Relaxed surfaces of DyLaO2Cl2 (P4/nmm)

Miller indices refer to the conventional cell with roughly a = 4.0 Å, c = 13.5 Å. A slab's termination, or an adsorbate's site, needn't be the most stable one. Unless it was free, the lattice is the bulk crystal's, which may come from another functional.

A (001) slab (4 Cl, 2 Dy, 2 La and 4 O atoms), relaxed in r2SCAN+rVV10 with the first 4 atoms held:
12
Lattice="3.989 0 0 0 3.989 0 0 0 27.4025" pbc="T T F"
Dy 2.992 2.992 11.252
Cl 0.997 0.997 12.562
Cl 2.992 2.992 14.288
La 0.997 0.997 15.674
Cl 2.992 2.992 7.72
Dy 0.997 0.997 9.147
O 2.992 0.997 10.197
O 0.997 2.992 10.197
O 2.992 0.997 16.934
O 0.997 2.992 16.934
La 2.992 2.992 18.196
Cl 0.997 0.997 19.63

A (104) slab (16 Cl, 8 Dy, 8 La and 16 O atoms), relaxed in r2SCAN+rVV10 with the first 24 atoms held:
48
Lattice="3.989 0 0 0 20.8936 0 0 0 24.6535" pbc="T T F"
O 2.992 6.639 10.395
O 2.992 17.086 10.395
La 2.992 4.301 10.719
Cl 0.997 1.884 10.949
Dy 2.992 14.877 10.873
Cl 2.992 20.14 10.918
Cl 2.992 9.871 11.129
Cl 0.997 12.508 11.16
Dy 0.997 17.771 11.206
La 0.997 7.453 11.359
O 0.997 5.116 11.683
O 0.997 15.562 11.683
O 2.992 3.592 12.971
O 2.992 14.039 12.971
La 2.992 1.255 13.295
Dy 2.992 11.831 13.448
Cl 2.992 17.093 13.494
Cl 0.997 19.731 13.524
Cl 2.992 6.825 13.704
Cl 0.997 9.462 13.735
Dy 0.997 14.724 13.781
La 0.997 4.407 13.934
O 0.997 2.069 14.258
O 0.997 12.516 14.258
Cl 0.997 16.412 7.216
O 2.992 20.081 7.849
O 2.992 9.954 7.869
Cl 0.997 5.34 8.099
La 2.992 7.604 8.256
Dy 2.992 18 8.32
Cl 2.992 2.118 8.379
Cl 2.992 13.283 8.607
La 0.997 10.748 8.748
Dy 0.997 20.811 8.664
O 0.997 8.387 9.128
O 0.997 18.661 9.197
O 2.992 0.321 15.526
O 2.992 10.941 15.457
La 2.992 18.853 15.906
Dy 2.992 8.791 15.99
Cl 0.997 16.319 16.046
Cl 0.997 6.59 16.274
Dy 0.997 11.602 16.333
La 0.997 1.104 16.397
Cl 2.992 3.368 16.555
O 0.997 9.521 16.804
O 0.997 19.648 16.784
Cl 2.992 13.19 17.437

A (105) slab (20 Cl, 10 Dy, 10 La and 20 O atoms), relaxed in r2SCAN+rVV10 with the first 20 atoms held:
60
Lattice="3.989 0 0 0 24.0781 0 0 0 26.8134" pbc="T T F"
La 0.997 6.963 12.217
Cl 2.992 9.392 12.247
O 0.997 4.604 12.289
O 2.992 16.643 12.289
Dy 2.992 14.397 12.528
Cl 0.997 12.011 12.56
Cl 2.992 19.624 13.136
Dy 0.997 17.238 13.168
O 2.992 2.952 13.407
O 0.997 14.991 13.407
Cl 0.997 22.243 13.449
La 2.992 0.593 13.479
O 0.997 1.3 14.524
La 0.997 3.659 14.452
Cl 2.992 6.087 14.482
O 2.992 13.339 14.524
Cl 0.997 8.706 14.795
Dy 2.992 11.092 14.762
Dy 0.997 13.933 15.403
Cl 2.992 16.319 15.371
Cl 0.997 19.624 6.846
O 2.992 23.215 7.911
Dy 2.992 21.081 8.117
Cl 2.992 1.985 8.737
Cl 0.997 5.176 8.791
Dy 0.997 23.845 8.786
O 2.992 9.833 8.998
La 2.992 7.467 9.132
O 0.997 21.657 9.066
Cl 0.997 16.02 9.386
La 0.997 10.521 9.966
O 2.992 19.895 10.022
O 0.997 8.144 10.078
Cl 2.992 13.008 10.118
Dy 2.992 17.706 10.345
Dy 0.997 20.569 10.969
Cl 2.992 22.891 10.999
O 2.992 6.326 11.143
La 2.992 3.903 11.193
O 0.997 18.34 11.23
Cl 0.997 1.462 11.297
La 2.992 21.244 15.649
O 2.992 23.593 15.64
O 0.997 11.777 15.703
Cl 0.997 18.829 15.677
La 0.997 0.255 16.654
O 2.992 10.033 16.668
O 0.997 21.877 16.733
Cl 2.992 2.522 16.838
Cl 0.997 5.651 17.03
Dy 2.992 7.824 16.98
Dy 0.997 10.591 17.641
Cl 0.997 15.236 17.847
O 2.992 20.102 17.83
O 0.997 8.48 17.863
La 2.992 17.72 17.988
La 0.997 20.792 18.751
O 0.997 18.429 18.934
Cl 2.992 11.956 18.995
Cl 2.992 23.139 19.104

A (103) slab (16 Cl, 8 Dy, 8 La and 16 O atoms), relaxed in r2SCAN+rVV10 with the first 17 atoms held:
48
Lattice="3.989 0 0 0 18.0321 0 0 0 27.5758" pbc="T T F"
La 0.997 2.68 11.641
Cl 0.997 15.14 12.031
O 0.997 0.412 12.296
O 2.992 9.428 12.296
Cl 2.992 12.526 12.378
Dy 0.997 10.222 13
Dy 2.992 7.311 13.084
Cl 0.997 5.007 13.706
O 0.997 8.104 13.788
O 2.992 17.12 13.788
Cl 2.992 2.392 14.053
La 2.992 14.853 14.442
La 0.997 0.032 14.625
Cl 0.997 12.493 15.015
O 2.992 6.781 15.28
O 0.997 15.797 15.28
Cl 2.992 9.878 15.362
O 2.992 4.632 7.814
Cl 2.992 7.974 8.059
La 2.992 2.377 8.536
La 0.997 5.545 8.59
Cl 0.997 0.067 8.777
O 0.997 3.27 9.281
O 2.992 11.882 9.34
Cl 2.992 14.867 9.428
Dy 0.997 12.746 10.005
Dy 2.992 9.88 10.121
O 2.992 1.791 10.768
Cl 0.997 7.593 10.786
O 0.997 10.663 10.785
Cl 2.992 5.043 11.046
La 2.992 17.468 11.416
Dy 0.997 7.635 15.945
Dy 2.992 4.674 16.05
Cl 0.997 2.369 16.556
O 0.997 5.564 16.826
O 2.992 14.395 16.848
Cl 2.992 17.734 16.953
La 2.992 12.08 17.522
La 0.997 15.296 17.619
Cl 0.997 9.534 17.989
O 2.992 4.002 18.136
O 0.997 12.977 18.25
Dy 2.992 1.928 18.886
Dy 0.997 4.766 18.952
O 0.997 2.692 19.583
Cl 0.997 17.632 19.586
Cl 2.992 6.296 20.082
